Relaxed surfaces of SbNaTe2 (P-3m1)

Miller indices refer to the conventional cell with roughly a = 4.4 Å, c = 7.6 Å. A slab's termination, or an adsorbate's site, needn't be the most stable one. Unless it was free, the lattice is the bulk crystal's, which may come from another functional.

A (10-11) slab (10 Na, 10 Sb and 20 Te atoms), relaxed in r2SCAN+rVV10:
40
Lattice="8.7238 0 0 2.1809 8.4882 0 0 0 31.734" pbc="T T F"
Sb 2.213 8.466 7.87
Na 4.491 3.364 8.922
Te 2.206 5.793 8.872
Te 6.546 5.783 8.881
Te 6.532 0.952 9.255
Te 2.162 1.092 9.299
Na 8.58 3.365 9.315
Sb 4.507 6.717 10.768
Sb 8.613 6.729 10.823
Te 4.36 4.114 12.228
Te 8.727 4.135 12.335
Na 2.109 1.701 12.433
Na 6.612 1.703 12.399
Te 6.555 7.866 12.686
Te 2.176 7.833 12.758
Sb 6.516 5.124 14.234
Sb 2.214 5.239 14.186
Te 2.185 2.397 15.593
Te 6.537 2.423 15.596
Na 0.032 0.062 15.839
Na 4.33 0.021 15.895
Te 8.73 6.148 16.138
Te 4.358 6.174 16.141
Sb 4.329 3.332 17.548
Sb 8.75 3.447 17.5
Te 4.367 0.738 18.976
Te 8.712 0.705 19.048
Na 4.434 6.87 19.301
Na 8.655 6.868 19.335
Te 6.54 4.436 19.399
Te 2.183 4.457 19.506
Sb 6.654 1.842 20.911
Sb 2.036 1.854 20.966
Na 6.687 5.206 22.419
Te 4.381 7.479 22.435
Te 8.735 7.619 22.479
Na 2.052 5.207 22.812
Te 4.337 2.778 22.862
Te 8.721 2.788 22.853
Sb 4.329 0.105 23.864

A (10-11) slab (5 Na, 5 Sb and 10 Te atoms), relaxed in r2SCAN+rVV10 with the first 8 atoms held:
20
Lattice="4.3619 0 0 2.1809 8.4882 0 0 0 30.2702" pbc="T T F"
Sb 4.362 3.445 12.712
Te 4.362 0.732 14.176
Na 4.362 6.848 14.403
Te 2.181 4.477 14.631
Sb 2.181 1.764 16.095
Te 4.362 7.539 17.558
Na 2.181 5.167 17.786
Te 4.362 2.796 18.014
Te 4.362 4.026 7.459
Na 2.181 1.534 7.883
Te 2.181 7.722 7.926
Sb 2.181 5.153 9.116
Na 2.181 8.399 10.944
Te 2.181 2.31 11.002
Te 4.362 6.064 11.333
Sb 4.362 0.184 19.28
Te 2.181 5.849 21.145
Na 4.362 3.455 21.183
Te 2.181 1.141 21.405
Sb 4.362 7.176 22.677

A (10-11) slab (5 Na, 5 Sb and 10 Te atoms), relaxed in r2SCAN+rVV10 with the first 8 atoms held:
20
Lattice="4.3619 0 0 2.1809 8.4882 0 0 0 30.2702" pbc="T T F"
Sb 4.362 3.445 12.712
Te 4.362 0.732 14.176
Na 4.362 6.848 14.403
Te 2.181 4.477 14.631
Sb 2.181 1.764 16.095
Te 4.362 7.539 17.558
Na 2.181 5.167 17.786
Te 4.362 2.796 18.014
Te 4.362 4.024 7.452
Na 2.181 1.532 7.88
Te 2.181 7.712 7.926
Sb 2.181 5.14 9.11
Na 2.181 8.38 10.945
Te 2.181 2.297 11.013
Te 4.362 6.061 11.354
Sb 4.362 0.178 19.278
Na 4.362 3.374 21.198
Te 2.181 5.856 21.168
Te 2.181 1.073 21.435
Sb 4.362 7.012 22.599

A (10-10) slab (4 Na, 4 Sb and 8 Te atoms), relaxed in r2SCAN+rVV10:
16
Lattice="4.3619 0 0 0 7.6013 0 0 0 28.6708" pbc="T T F"
Te 0 5.598 7.48
Sb 2.181 7.188 8.689
Na 2.181 3.631 8.847
Te 0 1.704 9.944
Te 2.181 5.915 11.224
Na 0 3.827 12.305
Sb 0 0.226 12.446
Te 2.181 1.893 13.749
Te 0 5.708 14.921
Sb 2.181 7.375 16.225
Na 2.181 3.774 16.366
Te 0 1.687 17.447
Te 2.181 5.898 18.727
Na 0 3.97 19.824
Sb 0 0.413 19.981
Te 2.181 2.003 21.191

A (01-12) slab (6 Na, 6 Sb and 12 Te atoms), relaxed in r2SCAN+rVV10:
24
Lattice="4.3619 0 0 0 10.7172 0 0 0 28.9371" pbc="T T F"
Te 2.181 2.226 7.449
Na 2.181 5.483 7.805
Sb 0 10.713 7.929
Te 2.181 8.591 8.188
Te 0 4.896 10.04
Sb 2.181 2.795 10.277
Na 0 8.07 10.48
Te 0 0.584 10.709
Te 2.181 7.44 12.799
Na 2.181 10.673 13.05
Sb 0 5.257 13.23
Te 2.181 3.131 13.565
Te 0 10.184 15.372
Sb 2.181 8.057 15.707
Na 0 2.641 15.887
Te 0 5.874 16.138
Te 2.181 2.013 18.228
Na 2.181 5.245 18.457
Sb 0 10.519 18.66
Te 2.181 8.419 18.897
Te 0 4.724 20.75
Sb 2.181 2.602 21.008
Na 0 7.832 21.132
Te 0 0.371 21.488

A (20-21) slab (14 Na, 14 Sb and 28 Te atoms), relaxed in r2SCAN+rVV10:
56
Lattice="8.7238 0 0 2.1809 15.6648 0 0 0 27.6511" pbc="T T F"
Te 2.18 5.703 7.542
Te 6.535 5.781 7.55
Sb 2.174 15.589 7.91
Na 4.348 3.404 8.026
Na 8.726 3.559 8.491
Te 6.56 1.299 9.045
Te 2.161 1.275 9.052
Sb 4.317 6.914 9.092
Sb 8.646 7.055 9.189
Te 2.174 13.245 9.522
Te 6.549 13.302 9.504
Na 4.509 10.932 10.23
Na 8.571 10.956 10.303
Te 6.547 8.681 10.809
Te 2.173 8.837 10.87
Sb 4.489 14.648 11.142
Sb 8.584 14.655 11.139
Te 4.353 4.994 11.199
Te 8.72 5.101 11.264
Na 2.117 2.695 11.939
Na 6.608 2.668 11.964
Te 4.35 0.484 12.754
Sb 2.2 6.678 12.824
Te 8.742 0.506 12.862
Sb 6.504 6.461 12.885
Te 4.359 12.369 13.126
Te 8.733 12.421 13.148
Na 6.569 10.115 13.759
Na 2.154 10.194 13.892
Te 4.365 7.94 14.525
Te 8.715 7.888 14.503
Te 6.524 4.138 14.789
Sb 6.524 13.631 14.827
Sb 2.22 13.848 14.766
Te 2.192 4.16 14.898
Na 4.426 1.949 15.712
Na 8.659 1.977 15.687
Te 8.727 15.208 16.387
Sb 4.235 5.661 16.51
Sb 8.864 5.654 16.512
Te 4.371 15.315 16.452
Te 6.551 11.472 16.781
Te 2.177 11.628 16.842
Na 8.877 9.353 17.348
Na 4.215 9.377 17.421
Te 2.175 7.007 18.147
Te 6.55 7.064 18.13
Sb 8.801 13.254 18.462
Te 8.707 3.345 18.606
Te 4.382 3.369 18.599
Sb 4.407 13.395 18.559
Na 6.541 1.085 19.16
Na 2.195 1.24 19.625
Sb 6.55 4.72 19.741
Te 2.189 14.528 20.102
Te 6.544 14.606 20.109

A (01-11) slab (10 Na, 10 Sb and 20 Te atoms), relaxed in r2SCAN+rVV10:
40
Lattice="8.7238 0 0 -2.1809 8.4882 0 0 0 31.734" pbc="T T F"
Na 0.013 3.513 7.942
Te 4.384 6.353 8.732
Te -0.018 6.372 8.807
Sb 2.208 8.299 9.233
Sb 6.432 8.392 9.293
Te 6.48 2.147 9.488
Te 2.265 2.188 9.487
Na 2.231 5.089 10.71
Na 6.507 5.094 10.737
Te 2.186 8.076 12.087
Te 6.528 8.079 12.127
Sb 2.164 1.828 12.356
Sb 6.542 1.808 12.449
Te -0.004 3.901 12.825
Te 4.365 3.889 12.848
Na 0.023 6.805 14.179
Na 4.341 6.785 14.197
Te 2.186 1.205 15.543
Te 6.536 1.193 15.531
Sb 0.019 3.365 15.857
Sb 4.343 3.359 15.877
Te 2.176 5.52 16.191
Te 6.55 5.532 16.203
Na -2.16 8.428 17.537
Na 2.158 8.407 17.556
Te -0.003 2.835 18.886
Te 4.366 2.823 18.909
Sb 6.543 4.916 19.285
Sb 2.198 4.896 19.378
Te -0.006 7.136 19.647
Te 4.377 7.133 19.607
Na 2.131 1.635 21.024
Na 6.579 1.631 20.997
Te 2.096 4.536 22.247
Te 6.606 4.578 22.246
Sb 4.472 6.821 22.441
Sb -0.027 6.913 22.501
Te 4.38 0.352 22.927
Te -0.022 0.371 23.002
Na 4.349 3.211 23.792

A (01-13) slab (14 Na, 14 Sb and 28 Te atoms), relaxed in r2SCAN+rVV10:
56
Lattice="8.7238 0 0 -2.1809 13.6457 0 0 0 29.5497" pbc="T T F"
Na 0.004 1.82 7.431
Te 6.541 12.495 7.728
Te 2.172 12.55 7.677
Sb 0.039 10.52 8.646
Sb 4.321 10.495 8.645
Te 2.178 8.484 9.348
Te 6.534 8.479 9.309
Te 2.175 2.183 9.654
Te 6.551 2.18 9.653
Na 6.522 5.451 9.749
Na 2.212 5.44 9.752
Sb 4.363 0.186 10.214
Sb -0.002 0.089 10.392
Te 0.017 11.707 11.234
Te 4.341 11.706 11.222
Na -0.034 8.421 11.629
Na 4.384 8.421 11.636
Te 4.366 5.148 11.946
Te 0.005 5.161 11.927
Sb 2.184 3.076 12.708
Sb 6.546 3.072 12.72
Te 0.004 1.061 13.485
Te 4.367 1.086 13.48
Na 6.515 11.505 13.652
Na 2.187 11.553 13.658
Te 2.178 8.33 14.032
Te 6.544 8.323 14.04
Sb 0 6.274 14.775
Sb 4.362 6.274 14.775
Te 2.18 4.226 15.509
Te 6.546 4.219 15.518
Na 2.209 1.043 15.898
Na 6.537 0.996 15.892
Te -0.004 11.488 16.064
Te 4.357 11.463 16.07
Sb 2.178 9.477 16.83
Sb 6.54 9.473 16.842
Te -0.005 7.387 17.623
Te 4.358 7.401 17.604
Na 0.034 4.128 17.921
Na 4.34 4.127 17.914
Te -0.017 0.841 18.315
Te 4.383 0.843 18.327
Sb 0.002 12.46 19.158
Sb 4.36 12.363 19.336
Na 2.202 7.098 19.801
Na 6.512 7.109 19.797
Te 2.173 10.369 19.896
Te 6.549 10.366 19.896
Te 2.19 4.07 20.24
Te 6.546 4.065 20.201
Sb -0.039 2.028 20.903
Sb 4.403 2.054 20.904
Te 2.182 0.053 21.822
Te 4.371 13.644 21.872
Na -0.004 10.728 22.119

A (11-21) slab (14 Na, 14 Sb and 28 Te atoms), relaxed in r2SCAN+rVV10:
56
Lattice="8.7639 0 0 2.251 13.6343 0 0 0 29.4945" pbc="T T F"
Te 8.406 5.187 7.696
Sb 2.34 13.561 7.927
Te 4.831 12.33 7.97
Na 8.595 8.138 8.448
Na 3.258 1.88 8.804
Te 4.052 5.046 8.776
Te 9.469 11.518 9.045
Sb 6.639 3.746 9.188
Sb 3.477 10.178 9.771
Te 5.974 8.614 10.017
Te 0.372 1.605 10.18
Na 1.241 4.805 10.299
Na 6.58 11.641 10.692
Te 1.821 7.953 11.038
Te 4.997 0.982 11.193
Sb 4.418 6.446 11.301
Sb 9.772 13.116 11.774
Te 7.054 4.765 11.858
Te 3.747 11.598 12.216
Na 7.692 7.879 12.596
Na 2.203 1.049 12.688
Te 2.88 4.211 13.122
Te 8.347 10.926 13.301
Sb 5.424 2.651 13.555
Sb 2.186 9.392 13.851
Te 8.1 1.061 14.201
Te 4.899 7.945 14.219
Na 8.793 4.219 14.591
Na 5.558 11.009 14.903
Te 4.001 0.533 15.293
Te 9.452 7.283 15.276
Sb 3.401 5.836 15.644
Sb 8.927 12.578 15.94
Te 6.004 4.302 16.194
Te 2.707 11.017 16.373
Na 1.133 0.545 16.806
Na 6.659 7.349 16.898
Te 1.84 3.63 17.278
Te 7.298 10.463 17.636
Sb 4.579 2.112 17.721
Sb 9.934 8.783 18.194
Te 7.104 0.612 18.301
Te 3.766 7.275 18.456
Na 7.771 3.587 18.803
Na 4.346 10.424 19.195
Te 5.215 13.623 19.315
Te 8.377 6.614 19.477
Sb 2.111 5.05 19.723
Sb 7.713 11.482 20.306
Te 4.883 3.71 20.45
Te 10.299 10.182 20.719
Na 2.329 13.348 20.691
Na 5.756 7.09 21.046
Te 0.757 2.898 21.524
Sb 3.247 1.667 21.567
Te 5.945 10.041 21.798
